Relaxed point defects in GdScO3 (Pnma)

Each is one defect in a periodic cell, named by the atoms that it adds and removes. Nearby atoms may have rearranged, and its site needn't be the most stable one. Unless it was free, the lattice is the bulk crystal's, which may come from another functional.

One O vacancy (Gd16O47Sc16), relaxed in r2SCAN:
79
Lattice="0 0 10.9581 -5.7489 7.9443 5.4791 0 -15.8887 -10.9581" pbc="T T T"
O -1.725 -11.401 -6.548
O -0.281 -13.901 -6.14
Gd -3.222 -9.933 -5.583
Sc -5.743 -7.944 -5.478
Sc -0.003 -11.923 -5.444
O -3.989 -7.448 -4.429
O -1.134 -12.441 -3.793
O -1.12 -7.451 -3.797
O -2.585 -9.938 -3.412
Gd -5.407 -5.968 -2.838
Sc -2.878 -7.951 -2.742
Sc -2.857 -3.981 -2.743
Gd -0.35 -9.924 -2.634
O -3.165 -5.956 -2.081
O -4.627 -8.457 -1.683
O -1.753 -11.411 -1.06
O -1.753 -8.459 -1.063
O -1.762 -3.463 -1.05
O -0.286 -13.902 -0.66
O -0.3 -5.952 -0.671
Gd -3.223 -9.933 -0.099
Gd -3.191 -1.95 -0.056
Sc -0.005 -11.914 0.012
Sc -0.014 -7.939 0.007
Sc -0.002 -3.971 -0.002
Sc -5.747 -0.011 -0.005
Gd -2.545 -5.935 0.092
O -5.454 -2.001 0.662
O -4 -7.433 1.059
O -4.014 -4.484 1.083
O -3.992 0.488 1.055
O -1.14 -12.432 1.676
O -1.14 -7.403 1.671
O -1.124 -4.456 1.692
O -1.137 0.492 1.674
O -2.589 -9.931 2.069
O -2.591 -1.991 2.124
Gd -5.398 1.969 2.645
Sc -2.868 -7.942 2.734
Gd -5.404 -5.977 2.651
Sc -2.876 3.968 2.741
Gd -0.366 -9.945 2.848
Sc -2.881 -3.977 2.759
Gd -0.351 -1.996 2.84
Sc -2.872 0.003 2.754
O -3.168 -5.962 3.422
O -3.164 1.985 3.418
O -4.626 -8.446 3.792
O -4.629 -3.456 3.813
O -4.636 -0.494 3.8
O -4.62 4.491 3.806
O -1.748 -8.459 4.418
O -1.76 -3.483 4.448
O -1.756 -0.5 4.436
O -0.287 -5.967 4.812
Gd -3.234 -1.986 5.382
Gd -2.524 -5.958 5.582
Gd -2.523 1.973 5.588
O -5.466 5.959 6.15
O -5.474 -1.982 6.157
O -4.008 0.505 6.541
O -4 3.461 6.537
O -4.002 -4.477 6.556
O -1.114 -4.49 7.172
O -1.129 0.496 7.162
O -2.593 -1.999 7.55
Gd -5.407 1.999 8.117
Sc -2.888 -0.013 8.222
Sc -2.878 3.967 8.222
Gd -0.349 -1.98 8.319
O -3.172 1.977 8.89
O -4.624 -0.55 9.28
O -4.629 4.47 9.279
O -1.737 -0.498 9.886
Sc -5.747 3.966 10.966
Sc -5.747 7.943 10.96
Gd -2.525 1.98 11.059
O -5.458 5.954 11.629
O -4.002 3.451 12.023
